Relaxed structures: amorphous Si0.8Ba0.2O1.8 on GaN

The learned potential PET-MAD made the insulator by melting and quenching. DFT then relaxed each cell, the stacks only partly.

A periodic stack with two interfaces, and hydrogen caps where the channel is cut (Ba8Ga120H18N120O81Si32), relaxed in r2SCAN:
379
Lattice="9.5674 5.5237 0 -9.5674 5.5237 0 0 0 47.8886" pbc="T T T"
Ga 6.349 5.532 0.005
Ga -3.236 5.554 0.015
Ga -1.622 8.276 0.009
Ga -0.007 5.535 0.095
Ga -4.788 8.276 0.101
Ga 1.59 8.272 0.127
Ga -0.016 0.014 0.302
N -3.14 1.878 0.566
N -0.008 1.872 0.597
N -4.807 4.578 0.633
N 1.599 4.574 0.556
N 7.961 4.601 0.641
N -6.397 7.301 0.616
N 3.203 7.354 0.59
N 4.776 4.617 0.736
N -1.617 4.652 0.656
N -3.18 7.374 0.689
N -0.002 7.365 0.695
N 1.571 10.12 0.68
Ga -3.182 1.852 2.544
Ga -0.003 1.871 2.595
Ga -7.96 4.601 2.641
Ga -4.788 4.596 2.571
Ga -1.605 4.61 2.597
Ga 1.607 4.597 2.554
Ga 4.779 4.607 2.623
Ga 7.953 4.594 2.62
Ga -6.383 7.352 2.569
Ga -3.19 7.364 2.611
Ga -0.005 7.364 2.626
Ga 3.205 7.355 2.567
N 0 0 3.237
N -4.784 2.762 3.237
N -1.595 2.762 3.237
N 1.595 2.762 3.237
N 4.784 2.762 3.237
N -6.378 5.524 3.237
N -3.189 5.524 3.237
N 0 5.524 3.237
N 3.189 5.524 3.237
N 6.378 5.524 3.237
N -1.595 8.286 3.237
N 1.595 8.286 3.237
Ga 0 0 5.194
Ga -4.784 2.762 5.194
Ga -1.595 2.762 5.194
Ga 1.595 2.762 5.194
Ga 4.784 2.762 5.194
Ga -6.378 5.524 5.194
Ga -3.189 5.524 5.194
Ga 0 5.524 5.194
Ga 3.189 5.524 5.194
Ga 6.378 5.524 5.194
Ga -1.595 8.286 5.194
Ga 1.595 8.286 5.194
N -3.189 1.841 5.834
N 0 1.841 5.834
N 3.189 1.841 5.834
N -7.973 4.603 5.834
N -4.784 4.603 5.834
N -1.595 4.603 5.834
N 1.595 4.603 5.834
N 4.784 4.603 5.834
N 7.973 4.603 5.834
N -3.189 7.365 5.834
N 0 7.365 5.834
N 3.189 7.365 5.834
Ga -3.189 1.841 7.791
Ga 0 1.841 7.791
Ga 3.189 1.841 7.791
Ga -7.973 4.603 7.791
Ga -4.784 4.603 7.791
Ga -1.595 4.603 7.791
Ga 1.595 4.603 7.791
Ga 4.784 4.603 7.791
Ga 7.973 4.603 7.791
Ga -3.189 7.365 7.791
Ga 0 7.365 7.791
Ga 3.189 7.365 7.791
N 0 0 8.432
N -4.784 2.762 8.432
N -1.595 2.762 8.432
N 1.595 2.762 8.432
N 4.784 2.762 8.432
N -6.378 5.524 8.432
N -3.189 5.524 8.432
N 0 5.524 8.432
N 3.189 5.524 8.432
N 6.378 5.524 8.432
N -1.595 8.286 8.432
N 1.595 8.286 8.432
Ga 0 0 10.389
Ga -4.784 2.762 10.389
Ga -1.595 2.762 10.389
Ga 1.595 2.762 10.389
Ga 4.784 2.762 10.389
Ga -6.378 5.524 10.389
Ga -3.189 5.524 10.389
Ga 0 5.524 10.389
Ga 3.189 5.524 10.389
Ga 6.378 5.524 10.389
Ga -1.595 8.286 10.389
Ga 1.595 8.286 10.389
N -3.189 1.841 11.029
N 0 1.841 11.029
N 3.189 1.841 11.029
N -7.973 4.603 11.029
N -4.784 4.603 11.029
N -1.595 4.603 11.029
N 1.595 4.603 11.029
N 4.784 4.603 11.029
N 7.973 4.603 11.029
N -3.189 7.365 11.029
N 0 7.365 11.029
N 3.189 7.365 11.029
H -3.189 1.841 12.049
H 0 1.841 12.049
H 3.189 1.841 12.049
H -7.973 4.603 12.049
H -1.595 4.603 12.049
H 4.784 4.603 12.049
H -3.189 7.365 12.049
H 0 7.365 12.049
H 3.189 7.365 12.049
H -3.189 1.841 16.009
H 0 1.841 16.009
H 3.189 1.841 16.009
H -7.973 4.603 16.009
H -1.595 4.603 16.009
H 4.784 4.603 16.009
H -3.189 7.365 16.009
H 0 7.365 16.009
H 3.189 7.365 16.009
N -3.189 1.841 17.029
N 0 1.841 17.029
N 3.189 1.841 17.029
N -7.973 4.603 17.029
N -4.784 4.603 17.029
N -1.595 4.603 17.029
N 1.595 4.603 17.029
N 4.784 4.603 17.029
N 7.973 4.603 17.029
N -3.189 7.365 17.029
N 0 7.365 17.029
N 3.189 7.365 17.029
Ga 0 0 17.669
Ga -4.784 2.762 17.669
Ga -1.595 2.762 17.669
Ga 1.595 2.762 17.669
Ga 4.784 2.762 17.669
Ga -6.378 5.524 17.669
Ga -3.189 5.524 17.669
Ga 0 5.524 17.669
Ga 3.189 5.524 17.669
Ga 6.378 5.524 17.669
Ga -1.595 8.286 17.669
Ga 1.595 8.286 17.669
N 0 0 19.626
N -4.784 2.762 19.626
N -1.595 2.762 19.626
N 1.595 2.762 19.626
N 4.784 2.762 19.626
N -6.378 5.524 19.626
N -3.189 5.524 19.626
N 0 5.524 19.626
N 3.189 5.524 19.626
N 6.378 5.524 19.626
N -1.595 8.286 19.626
N 1.595 8.286 19.626
Ga -3.189 1.841 20.266
Ga 0 1.841 20.266
Ga 3.189 1.841 20.266
Ga -7.973 4.603 20.266
Ga -4.784 4.603 20.266
Ga -1.595 4.603 20.266
Ga 1.595 4.603 20.266
Ga 4.784 4.603 20.266
Ga 7.973 4.603 20.266
Ga -3.189 7.365 20.266
Ga 0 7.365 20.266
Ga 3.189 7.365 20.266
N -3.189 1.841 22.223
N 0 1.841 22.223
N 3.189 1.841 22.223
N -7.973 4.603 22.223
N -4.784 4.603 22.223
N -1.595 4.603 22.223
N 1.595 4.603 22.223
N 4.784 4.603 22.223
N 7.973 4.603 22.223
N -3.189 7.365 22.223
N 0 7.365 22.223
N 3.189 7.365 22.223
Ga 0 0 22.863
Ga -4.784 2.762 22.863
Ga -1.595 2.762 22.863
Ga 1.595 2.762 22.863
Ga 4.784 2.762 22.863
Ga -6.378 5.524 22.863
Ga -3.189 5.524 22.863
Ga 0 5.524 22.863
Ga 3.189 5.524 22.863
Ga 6.378 5.524 22.863
Ga -1.595 8.286 22.863
Ga 1.595 8.286 22.863
N 0 0 24.82
N -4.784 2.762 24.82
N -1.595 2.762 24.82
N 1.595 2.762 24.82
N 4.784 2.762 24.82
N -6.378 5.524 24.82
N -3.189 5.524 24.82
N 0 5.524 24.82
N 3.189 5.524 24.82
N 6.378 5.524 24.82
N -1.595 8.286 24.82
N 1.595 8.286 24.82
Ga -0.004 1.835 25.442
Ga -4.76 4.599 25.449
Ga 6.381 7.348 25.44
Ga 3.183 1.871 25.452
Ga -1.574 4.612 25.467
Ga 1.591 4.618 25.483
Ga 4.784 4.609 25.495
Ga 3.176 7.347 25.498
Ga -3.183 7.378 25.515
Ga -0.006 7.364 25.467
Ga -1.59 10.119 25.496
Ga 1.571 10.118 25.451
N -0.045 1.824 27.358
N 3.142 1.876 27.441
N -7.978 4.626 27.433
N -1.545 4.611 27.407
N 1.593 4.623 27.401
N 4.801 4.603 27.431
N 6.374 7.327 27.367
N 0.006 7.384 27.353
N -1.563 10.114 27.435
N -4.753 4.617 27.459
N 3.177 7.329 27.46
N -3.19 7.383 27.483
Ga -6.375 5.546 27.753
Ga -1.636 2.771 27.908
Ga 1.503 2.815 28.036
Ga 4.779 8.24 27.99
Ga -0.019 0.011 28.108
Ga 4.779 2.78 28.13
Ga -3.107 5.548 28.096
Ga 6.404 5.483 28.084
Ga 0.046 5.578 28.141
Ga 1.583 8.277 28.077
Ga 3.183 5.465 28.163
Ga -1.545 8.283 28.155
O 0.814 2.981 29.734
O -2.619 5.369 29.822
O 5.017 8.1 29.769
O 0.008 0.454 29.935
O -1.823 2.506 29.906
O 4.475 2.684 29.907
O 3.181 5 29.913
O 6.665 5.318 29.878
O 0.305 6.035 29.869
O -1.203 8.23 29.928
O 1.425 8.477 29.867
Si -0.245 1.986 30.381
Si 0.192 7.543 30.488
Si -3.332 2.561 30.765
Si 3.851 3.858 30.839
Si -2.5 5.193 31.388
Si 6.334 5.315 31.442
O -3.422 3.865 31.73
O 4.967 4.577 31.778
O 6.194 6.908 31.859
O -0.323 2.084 31.994
O 2.921 3.161 31.973
O -1.077 4.687 32.047
O -3.099 6.468 32.138
O 0.314 7.681 32.08
O 7.45 4.771 32.498
Ba 0.666 10.23 32.513
Si -0.478 3.445 32.906
Si 2.466 3.159 33.526
O 0.962 3.867 33.457
Si -3.285 6.843 33.707
O 2.294 1.533 33.898
O -3.411 8.431 33.885
Si -2.354 9.659 34.033
O -6.736 4.5 34.125
O -1.389 3.002 34.168
Ba -4.446 3.09 34.232
O -4.692 6.154 34.196
Ba 0.385 6.831 34.425
O -0.893 9.276 34.531
Si -6.271 5.947 34.586
O -2.085 6.25 34.561
O 3.17 3.857 34.741
O 6.391 5.226 34.928
O 4.326 6.787 35.653
Si -1.31 3.39 35.783
O -0.274 4.577 36.107
Si 5.413 5.768 36.12
O -2.818 3.653 36.218
O -6.261 6.151 36.221
O -0.724 2.061 36.623
Ba 1.998 3.594 36.899
Ba -2.544 5.987 36.994
O 4.713 4.573 37.067
O 6.513 6.329 37.229
O 0.046 8.102 37.424
O -2.557 8.858 37.463
Si -1.548 1.107 37.639
O 8.902 5.235 37.722
Si -5.874 6.408 37.775
O -4.751 7.62 37.768
Si -1.058 9.23 37.916
Si 5.483 3.54 38.021
O -4.989 5.147 38.365
O -7.154 6.856 38.573
O -0.565 6.065 38.934
Si 0.209 7.512 39.011
O -1.557 1.635 39.178
O -0.878 8.733 39.507
O 5.519 3.968 39.567
O -3.612 3.282 39.705
O 1.572 7.649 39.764
Si -4.323 4.762 39.856
O -2.97 5.762 39.975
Ba -7.8 4.926 40.14
Si -2.198 2.685 40.221
O -1.13 3.906 40.345
Si -1.368 5.503 40.286
Si 4.855 4.344 41.024
O -5.43 4.874 40.953
O 3.429 4.967 40.997
O -0.747 6.319 41.477
O -2.329 2.037 41.697
O 4.929 2.893 41.845
O 6.039 5.259 41.759
Ba 1.848 6.472 42.1
O 0.118 10.395 42.07
Ba -1.746 8.489 42.235
Si 6.594 6.47 42.701
Si -0.082 0.127 43.428
Si 4.565 2.662 43.419
O 5.365 7.197 43.54
O 0.593 1.582 43.593
O 7.832 5.859 43.621
O 2.973 2.544 43.718
O -4.001 6.937 43.831
O 0.122 7.5 43.893
O 5.043 4.1 44.042
O -4.2 4.298 43.965
O 3.054 8.628 44.144
O 0.676 4.068 44.224
O -1.821 5.285 44.223
Si 1.502 2.622 44.429
Si -4.855 2.899 44.436
Si -3.425 5.578 44.566
O 0.71 10.26 44.603
Si -0.642 4.554 45.068
Si 2.032 9.471 45.132
Si -0.076 7.467 45.43
Si 4.882 4.451 45.624
O 1.603 2.313 45.997
O 3.522 5.288 46.012
O -0.03 5.851 46.045
O 4.922 8.137 45.991
O -1.16 3.412 46.066
O -6.672 4.872 46.104
O 6.206 5.237 46.125
O -3.541 5.695 46.146
O -1.352 8.154 46.1
O 1.313 8.235 46.106
O 4.759 2.945 46.219
Ga 1.631 2.719 47.76
Ga -4.765 2.765 47.781
Ga -1.572 2.856 47.787
Ga -6.385 5.471 47.813
Ga 3.23 5.497 47.809

A periodic stack with two interfaces, and hydrogen caps where the channel is cut (Ba8Ga120H18N120O81Si32), relaxed in r2SCAN:
379
Lattice="9.5674 5.5237 0 -9.5674 5.5237 0 0 0 48.9521" pbc="T T T"
Ga -3.217 5.522 0.021
Ga 4.736 8.297 0.014
Ga 0.006 11.034 -0.004
Ga -6.399 5.525 0.051
Ga 3.186 5.547 0.063
Ga -1.596 2.758 0.338
N -4.796 4.612 0.647
N 1.567 4.601 0.601
N 4.779 4.595 0.648
N -0.011 7.322 0.603
N 6.362 7.325 0.567
N -3.192 7.384 0.57
N -1.585 10.106 0.588
N 0.001 1.837 0.671
N 3.2 1.859 0.66
N -1.631 4.602 0.696
N 3.179 7.379 0.735
N 1.579 10.103 0.652
Ga 0.02 1.831 2.631
Ga 3.198 1.849 2.591
Ga -4.787 4.606 2.596
Ga -1.596 4.625 2.642
Ga 1.589 4.605 2.569
Ga 4.782 4.597 2.585
Ga 6.355 7.345 2.601
Ga -3.19 7.379 2.552
Ga 0 7.362 2.559
Ga 3.18 7.369 2.625
Ga -1.592 10.119 2.558
Ga 1.595 10.116 2.591
N 0 0 3.237
N -4.784 2.762 3.237
N -1.595 2.762 3.237
N 1.595 2.762 3.237
N 4.784 2.762 3.237
N -6.378 5.524 3.237
N -3.189 5.524 3.237
N 0 5.524 3.237
N 3.189 5.524 3.237
N 6.378 5.524 3.237
N -1.595 8.286 3.237
N 1.595 8.286 3.237
Ga 0 0 5.194
Ga -4.784 2.762 5.194
Ga -1.595 2.762 5.194
Ga 1.595 2.762 5.194
Ga 4.784 2.762 5.194
Ga -6.378 5.524 5.194
Ga -3.189 5.524 5.194
Ga 0 5.524 5.194
Ga 3.189 5.524 5.194
Ga 6.378 5.524 5.194
Ga -1.595 8.286 5.194
Ga 1.595 8.286 5.194
N -3.189 1.841 5.835
N 0 1.841 5.835
N 3.189 1.841 5.835
N -7.973 4.603 5.835
N -4.784 4.603 5.835
N -1.595 4.603 5.835
N 1.595 4.603 5.835
N 4.784 4.603 5.835
N 7.973 4.603 5.835
N -3.189 7.365 5.835
N 0 7.365 5.835
N 3.189 7.365 5.835
Ga -3.189 1.841 7.792
Ga 0 1.841 7.792
Ga 3.189 1.841 7.792
Ga -7.973 4.603 7.792
Ga -4.784 4.603 7.792
Ga -1.595 4.603 7.792
Ga 1.595 4.603 7.792
Ga 4.784 4.603 7.792
Ga 7.973 4.603 7.792
Ga -3.189 7.365 7.792
Ga 0 7.365 7.792
Ga 3.189 7.365 7.792
N 0 0 8.432
N -4.784 2.762 8.432
N -1.595 2.762 8.432
N 1.595 2.762 8.432
N 4.784 2.762 8.432
N -6.378 5.524 8.432
N -3.189 5.524 8.432
N 0 5.524 8.432
N 3.189 5.524 8.432
N 6.378 5.524 8.432
N -1.595 8.286 8.432
N 1.595 8.286 8.432
Ga 0 0 10.389
Ga -4.784 2.762 10.389
Ga -1.595 2.762 10.389
Ga 1.595 2.762 10.389
Ga 4.784 2.762 10.389
Ga -6.378 5.524 10.389
Ga -3.189 5.524 10.389
Ga 0 5.524 10.389
Ga 3.189 5.524 10.389
Ga 6.378 5.524 10.389
Ga -1.595 8.286 10.389
Ga 1.595 8.286 10.389
N -3.189 1.841 11.029
N 0 1.841 11.029
N 3.189 1.841 11.029
N -7.973 4.603 11.029
N -4.784 4.603 11.029
N -1.595 4.603 11.029
N 1.595 4.603 11.029
N 4.784 4.603 11.029
N 7.973 4.603 11.029
N -3.189 7.365 11.029
N 0 7.365 11.029
N 3.189 7.365 11.029
H -3.189 1.841 12.049
H 0 1.841 12.049
H 3.189 1.841 12.049
H -7.973 4.603 12.049
H -1.595 4.603 12.049
H 4.784 4.603 12.049
H -3.189 7.365 12.049
H 0 7.365 12.049
H 3.189 7.365 12.049
H -3.189 1.841 16.009
H 0 1.841 16.009
H 3.189 1.841 16.009
H -7.973 4.603 16.009
H -1.595 4.603 16.009
H 4.784 4.603 16.009
H -3.189 7.365 16.009
H 0 7.365 16.009
H 3.189 7.365 16.009
N -3.189 1.841 17.029
N 0 1.841 17.029
N 3.189 1.841 17.029
N -7.973 4.603 17.029
N -4.784 4.603 17.029
N -1.595 4.603 17.029
N 1.595 4.603 17.029
N 4.784 4.603 17.029
N 7.973 4.603 17.029
N -3.189 7.365 17.029
N 0 7.365 17.029
N 3.189 7.365 17.029
Ga 0 0 17.669
Ga -4.784 2.762 17.669
Ga -1.595 2.762 17.669
Ga 1.595 2.762 17.669
Ga 4.784 2.762 17.669
Ga -6.378 5.524 17.669
Ga -3.189 5.524 17.669
Ga 0 5.524 17.669
Ga 3.189 5.524 17.669
Ga 6.378 5.524 17.669
Ga -1.595 8.286 17.669
Ga 1.595 8.286 17.669
N 0 0 19.626
N -4.784 2.762 19.626
N -1.595 2.762 19.626
N 1.595 2.762 19.626
N 4.784 2.762 19.626
N -6.378 5.524 19.626
N -3.189 5.524 19.626
N 0 5.524 19.626
N 3.189 5.524 19.626
N 6.378 5.524 19.626
N -1.595 8.286 19.626
N 1.595 8.286 19.626
Ga -3.189 1.841 20.266
Ga 0 1.841 20.266
Ga 3.189 1.841 20.266
Ga -7.973 4.603 20.266
Ga -4.784 4.603 20.266
Ga -1.595 4.603 20.266
Ga 1.595 4.603 20.266
Ga 4.784 4.603 20.266
Ga 7.973 4.603 20.266
Ga -3.189 7.365 20.266
Ga 0 7.365 20.266
Ga 3.189 7.365 20.266
N -3.189 1.841 22.223
N 0 1.841 22.223
N 3.189 1.841 22.223
N -7.973 4.603 22.223
N -4.784 4.603 22.223
N -1.595 4.603 22.223
N 1.595 4.603 22.223
N 4.784 4.603 22.223
N 7.973 4.603 22.223
N -3.189 7.365 22.223
N 0 7.365 22.223
N 3.189 7.365 22.223
Ga 0 0 22.863
Ga -4.784 2.762 22.863
Ga -1.595 2.762 22.863
Ga 1.595 2.762 22.863
Ga 4.784 2.762 22.863
Ga -6.378 5.524 22.863
Ga -3.189 5.524 22.863
Ga 0 5.524 22.863
Ga 3.189 5.524 22.863
Ga 6.378 5.524 22.863
Ga -1.595 8.286 22.863
Ga 1.595 8.286 22.863
N 0 0 24.82
N -4.784 2.762 24.82
N -1.595 2.762 24.82
N 1.595 2.762 24.82
N 4.784 2.762 24.82
N -6.378 5.524 24.82
N -3.189 5.524 24.82
N 0 5.524 24.82
N 3.189 5.524 24.82
N 6.378 5.524 24.82
N -1.595 8.286 24.82
N 1.595 8.286 24.82
Ga -4.789 4.606 25.435
Ga -1.604 4.616 25.386
Ga 4.786 4.593 25.442
Ga -3.188 1.842 25.508
Ga 0.007 1.833 25.474
Ga -7.97 4.601 25.487
Ga 1.599 4.598 25.488
Ga -6.369 7.367 25.455
Ga -3.183 7.391 25.499
Ga 0 7.368 25.527
Ga 3.189 7.378 25.472
Ga -1.585 10.106 25.489
N -4.799 4.622 27.342
N 4.799 4.597 27.348
N -1.645 4.662 27.284
N 0.01 1.833 27.438
N -6.356 7.369 27.369
N 3.21 7.398 27.402
N -1.547 10.062 27.42
N -7.958 4.602 27.454
N 1.611 4.585 27.498
N 0.033 7.323 27.533
N -3.169 7.436 27.451
N -3.143 1.858 27.56
Ga -3.216 5.58 27.946
Ga -1.515 2.878 27.977
Ga -0.048 5.431 28.014
Ga -6.367 5.547 27.985
Ga 3.251 5.547 27.986
Ga 6.404 5.454 28.029
Ga 1.626 2.713 28.11
Ga -4.795 2.807 28.106
Ga 4.786 2.798 28.102
Ga -0.002 11.021 28.072
Ga 1.638 8.284 28.152
Ga -1.576 8.25 28.285
O -0.585 3.913 29.467
O 6.487 4.728 29.681
O -3.393 5.556 29.742
O 3.742 5.823 29.693
O 1.83 2.26 29.873
O 4.428 2.739 29.903
O -4.867 3.33 29.861
O 1.892 8.492 29.95
O -0.063 10.766 29.877
O -6.035 5.763 29.964
O -1.313 7.658 30.034
Si -4.665 4.828 30.39
Si 3.238 1.871 30.545
Si -0.785 3.5 31.016
O -0.499 1.943 31.247
Si -0.453 0.344 31.265
Si 6.436 4.597 31.26
Si 3.808 5.697 31.26
Si 2.072 7.847 31.379
O 0.999 6.61 31.505
O -2.283 3.711 31.57
Si -1.74 7.671 31.595
O 2.683 4.653 31.797
O -3.047 8.607 31.77
O 7.654 5.485 31.88
O 3.489 7.184 31.876
O -4.498 4.955 32.003
O 5.182 5.311 31.967
O 0.12 4.23 32.121
O -6.39 7.312 32.151
O -2.082 6.245 32.311
Si 1.303 5.273 32.367
Si -2.938 4.875 32.561
O -9.115 5.436 32.557
O -0.644 8.471 32.556
O 1.928 8.869 32.656
Si 0.491 9.439 33.147
Si 3.36 2.258 33.711
O 1.448 5.612 33.929
Ba -1.404 2.068 34.002
O -3.019 4.217 34.004
O 4.659 3.021 34.121
O 1.988 3.074 34.203
Ba -5.311 3.088 34.541
O -6.282 6.338 34.602
O 0.468 9.536 34.756
Si 1.784 4.465 35.06
O 6.242 7.143 35.83
O 0.355 4.402 35.922
Ba 5.514 4.475 35.87
O 2.944 4.922 36.038
O -0.321 1.819 36.154
Si -6.511 6.207 36.178
Si 1.125 9.212 36.213
O 1.822 7.812 36.394
O -7.15 4.732 36.451
O 2.122 1.816 36.816
Si -0.344 3.232 36.837
O -1.904 3.553 37.178
O -5.203 6.259 37.185
Si -2.99 2.291 37.279
O -0.054 9.54 37.289
O -4.371 2.772 37.934
O 4.897 3.346 37.995
Ba 1.67 5.945 38.07
O 0.661 3.326 38.241
Si 1.588 1.975 38.336
O 7.391 6.736 38.301
Si -5.053 7.423 38.391
O -1.64 7.948 38.605
Si -0.401 9.016 38.796
O 0.563 0.884 38.95
Ba -5.99 4.075 39.091
O -1.405 5.402 39.135
O 3.007 1.815 39.178
Si -1.037 0.742 39.324
O -3.91 6.671 39.362
Si -2.289 6.767 39.474
O 0.901 8.453 39.539
O -1.139 10.21 39.64
Si -0.772 5.381 40.673
O -1.225 1.516 40.76
O 0.76 5.681 40.849
O -1.734 6.737 41.057
O -3.574 2.726 41.228
O -1.295 4.083 41.472
Si -1.985 2.651 41.586
O 3.424 8.809 41.721
Ba 0.948 7.844 42.186
Si 4.765 8.247 42.316
O 4.653 6.707 42.917
O -1.874 2.287 43.199
O -4.139 3.632 43.605
Si -2.876 2.889 44.357
O -0.501 8.599 44.424
Si 4.674 6.398 44.521
Ba 8.724 5.559 44.816
O 4.726 4.855 44.974
O -7.853 6.337 44.999
O 6.104 7.063 45.049
O -1.783 6.345 45.134
O 3.374 7.205 45.062
Ba -5.034 6.182 45.22
O -3.011 8.675 45.167
O -2.057 3.782 45.391
Si -1.534 7.95 45.457
Si 5.573 4.047 46.145
Si -1.793 5.163 46.261
Si 1.633 0.97 46.583
Si 3.188 7.368 46.694
O 4.749 2.946 47.017
O -1.284 8.154 47.038
O 0.258 0.21 47.135
O 1.581 2.489 47.141
O -0.467 5.059 47.141
O 6.426 5.077 47.057
O -3.16 5.4 47.126
O 1.8 8.06 47.13
O -6.579 5.747 47.187
O 3.314 5.841 47.238
O 4.46 8.281 47.17
Ga -1.565 8.262 48.838
Ga 1.607 2.771 48.926
Ga 4.754 2.78 48.89
Ga -0.034 5.488 48.882
Ga 6.363 5.451 48.873
Ga 1.589 8.26 48.937
